Relaxed structures from a DFT study of these cases:
- Ta (Im-3m)
- pseudomorphic Ta on Mo(100)

They can include metastable forms and reference structures, such as a clean host or a free molecule. Learned potentials proposed many of the starting structures, and made any amorphous part.

Whole layers (Mo10Ta, net moment 0.7 μB), relaxed in r2SCAN+rVV10 with the first 2 atoms held:
11
Lattice="3.1433 0 0 0 3.1433 0 0 0 36.1" pbc="T T F"
Mo 0 0 2
Mo 1.572 1.572 3.572
Mo 0 0 5.132
Mo 1.571 1.571 6.694
Mo 3.143 3.143 8.284
Mo 1.571 1.571 9.838
Mo 3.143 3.143 11.428
Mo 1.571 1.571 12.968
Mo 3.142 3.142 14.582
Mo 1.571 1.571 16.136
Ta 3.142 3.142 17.654

Whole layers (Mo10Ta), relaxed in PBEsol with the first 2 atoms held:
11
Lattice="3.1296 0 0 0 3.1296 0 0 0 35.9426" pbc="T T F"
Mo 0 0 1.991
Mo 1.565 1.565 3.556
Mo 0 0 5.107
Mo 1.565 1.565 6.662
Mo 0 0 8.243
Mo 1.565 1.565 9.79
Mo 0 0 11.373
Mo 1.565 1.565 12.906
Mo 0 0 14.514
Mo 1.565 1.565 16.059
Ta 0 0 17.577

Whole layers (Mo10Ta), relaxed in rev-vdW-DF2 with the first 2 atoms held:
11
Lattice="3.1486 0 0 0 3.1486 0 0 0 36.161" pbc="T T F"
Mo 0 0 2.003
Mo 1.574 1.574 3.578
Mo 0 0 5.141
Mo 1.574 1.574 6.704
Mo 0 0 8.295
Mo 1.574 1.574 9.851
Mo 0 0 11.443
Mo 1.574 1.574 12.985
Mo 0 0 14.602
Mo 1.574 1.574 16.16
Ta 0 0 17.687

Whole layers (Mo10Ta), relaxed in RPBE with the first 2 atoms held:
11
Lattice="3.1749 0 0 0 3.1749 0 0 0 36.4628" pbc="T T F"
Mo 0 0 2.02
Mo 1.587 1.587 3.608
Mo 0 0 5.186
Mo 1.587 1.587 6.76
Mo 0 0 8.365
Mo 1.587 1.587 9.934
Mo 0 0 11.54
Mo 1.587 1.587 13.096
Mo 0 0 14.725
Mo 1.587 1.587 16.297
Ta 0 0 17.834

Whole layers (Mo10Ta2, net moment 0.8 μB), relaxed in r2SCAN+rVV10 with the first 2 atoms held:
12
Lattice="3.1433 0 0 0 3.1433 0 0 0 36.1" pbc="T T F"
Mo 0 0 2
Mo 1.572 1.572 3.572
Mo 0 0 5.13
Mo 1.571 1.571 6.7
Mo 3.143 3.143 8.279
Mo 1.571 1.571 9.844
Mo 3.143 3.143 11.419
Mo 1.571 1.571 12.993
Mo 3.143 3.143 14.561
Mo 1.571 1.571 16.133
Ta 3.143 3.143 17.76
Ta 1.571 1.571 19.465

Whole layers (Mo10Ta2), relaxed in PBEsol with the first 2 atoms held:
12
Lattice="3.1296 0 0 0 3.1296 0 0 0 35.9426" pbc="T T F"
Mo 0 0 1.991
Mo 1.565 1.565 3.556
Mo 0 0 5.104
Mo 1.565 1.565 6.668
Mo 0 0 8.236
Mo 1.565 1.565 9.795
Mo 0 0 11.363
Mo 1.565 1.565 12.931
Mo 0 0 14.488
Mo 1.565 1.565 16.058
Ta 0 0 17.678
Ta 1.565 1.565 19.368

Whole layers (Mo10Ta2), relaxed in rev-vdW-DF2 with the first 2 atoms held:
12
Lattice="3.1486 0 0 0 3.1486 0 0 0 36.161" pbc="T T F"
Mo 0 0 2.003
Mo 1.574 1.574 3.578
Mo 0 0 5.138
Mo 1.574 1.574 6.71
Mo 0 0 8.288
Mo 1.574 1.574 9.855
Mo 0 0 11.435
Mo 1.574 1.574 13.01
Mo 0 0 14.577
Mo 1.574 1.574 16.156
Ta 0 0 17.787
Ta 1.574 1.574 19.487

Whole layers (Mo10Ta2), relaxed in RPBE with the first 2 atoms held:
12
Lattice="3.1749 0 0 0 3.1749 0 0 0 36.4628" pbc="T T F"
Mo 0 0 2.02
Mo 1.587 1.587 3.608
Mo 0 0 5.183
Mo 1.588 1.588 6.765
Mo 0 0 8.359
Mo 1.588 1.588 9.938
Mo 0 0 11.531
Mo 1.588 1.588 13.119
Mo 0 0 14.703
Mo 1.588 1.588 16.29
Ta 0 0 17.942
Ta 1.588 1.588 19.669

Whole layers (Mo10Ta3, net moment 0.8 μB), relaxed in r2SCAN+rVV10 with the first 2 atoms held:
13
Lattice="3.1433 0 0 0 3.1433 0 0 0 36.1" pbc="T T F"
Mo 0 0 2
Mo 1.572 1.572 3.572
Mo 0 0 5.133
Mo 1.571 1.571 6.697
Mo 3.143 3.143 8.282
Mo 1.571 1.571 9.834
Mo 3.143 3.143 11.431
Mo 1.571 1.571 12.981
Mo 0 0 14.58
Mo 1.572 1.572 16.111
Ta 0 0 17.775
Ta 1.572 1.572 19.516
Ta 0 0 21.156

Whole layers (Mo10Ta3), relaxed in PBEsol with the first 2 atoms held:
13
Lattice="3.1296 0 0 0 3.1296 0 0 0 35.9426" pbc="T T F"
Mo 0 0 1.991
Mo 1.565 1.565 3.556
Mo 0 0 5.106
Mo 1.565 1.565 6.667
Mo 0 0 8.24
Mo 1.565 1.565 9.787
Mo 0 0 11.374
Mo 1.565 1.565 12.921
Mo 0 0 14.511
Mo 1.565 1.565 16.036
Ta 0 0 17.696
Ta 1.565 1.565 19.427
Ta 0 0 21.054

Whole layers (Mo10Ta3), relaxed in rev-vdW-DF2 with the first 2 atoms held:
13
Lattice="3.1486 0 0 0 3.1486 0 0 0 36.161" pbc="T T F"
Mo 0 0 2.003
Mo 1.574 1.574 3.578
Mo 0 0 5.141
Mo 1.574 1.574 6.708
Mo 0 0 8.293
Mo 1.574 1.574 9.847
Mo 0 0 11.446
Mo 1.574 1.574 13.001
Mo 0 0 14.602
Mo 1.574 1.574 16.135
Ta 0 0 17.805
Ta 1.574 1.574 19.548
Ta 0 0 21.186

Whole layers (Mo10Ta3), relaxed in RPBE with the first 2 atoms held:
13
Lattice="3.1749 0 0 0 3.1749 0 0 0 36.4628" pbc="T T F"
Mo 0 0 2.02
Mo 1.587 1.587 3.608
Mo 0 0 5.185
Mo 1.587 1.587 6.764
Mo 0 0 8.363
Mo 1.587 1.587 9.93
Mo 0 0 11.542
Mo 1.587 1.587 13.109
Mo 0 0 14.724
Mo 1.587 1.587 16.272
Ta 0 0 17.957
Ta 1.587 1.587 19.732
Ta 0 0 21.399

Whole layers (Mo10Ta, net moment 0.4 μB), relaxed in r2SCAN+rVV10 with the first 2 atoms held:
11
Lattice="3.1433 0 0 0 3.1433 0 0 0 36.1" pbc="T T F"
Mo 0 0 2
Mo 1.572 1.572 3.572
Mo 0 0 5.122
Mo 1.572 1.572 6.701
Mo 0 0 8.274
Mo 1.571 1.571 9.85
Mo 0 0 11.414
Mo 1.571 1.571 12.999
Mo 0 0 14.548
Ta 1.571 1.571 16.206
Mo 0 0 17.721

Whole layers (Mo10Ta), relaxed in PBEsol with the first 2 atoms held:
11
Lattice="3.1296 0 0 0 3.1296 0 0 0 35.9426" pbc="T T F"
Mo 0 0 1.991
Mo 1.565 1.565 3.556
Mo 0 0 5.101
Mo 1.565 1.565 6.668
Mo 0 0 8.236
Mo 1.565 1.565 9.801
Mo 0 0 11.362
Mo 1.565 1.565 12.933
Mo 0 0 14.483
Ta 1.565 1.565 16.135
Mo 0 0 17.617

Whole layers (Mo10Ta), relaxed in rev-vdW-DF2 with the first 2 atoms held:
11
Lattice="3.1486 0 0 0 3.1486 0 0 0 36.161" pbc="T T F"
Mo 0 0 2.003
Mo 1.574 1.574 3.578
Mo 0 0 5.134
Mo 1.574 1.574 6.71
Mo 0 0 8.288
Mo 1.574 1.574 9.862
Mo 0 0 11.433
Mo 1.574 1.574 13.013
Mo 0 0 14.572
Ta 1.574 1.574 16.236
Mo 0 0 17.732

Whole layers (Mo10Ta, net moment 0.8 μB), relaxed in RPBE with the first 2 atoms held:
11
Lattice="3.1749 0 0 0 3.1749 0 0 0 36.4628" pbc="T T F"
Mo 0 0 2.02
Mo 1.587 1.587 3.608
Mo 0 0 5.177
Mo 1.587 1.587 6.767
Mo 0 0 8.356
Mo 1.587 1.587 9.945
Mo 0 0 11.527
Mo 1.587 1.587 13.126
Mo 0 0 14.689
Ta 1.587 1.587 16.377
Mo 0 0 17.894
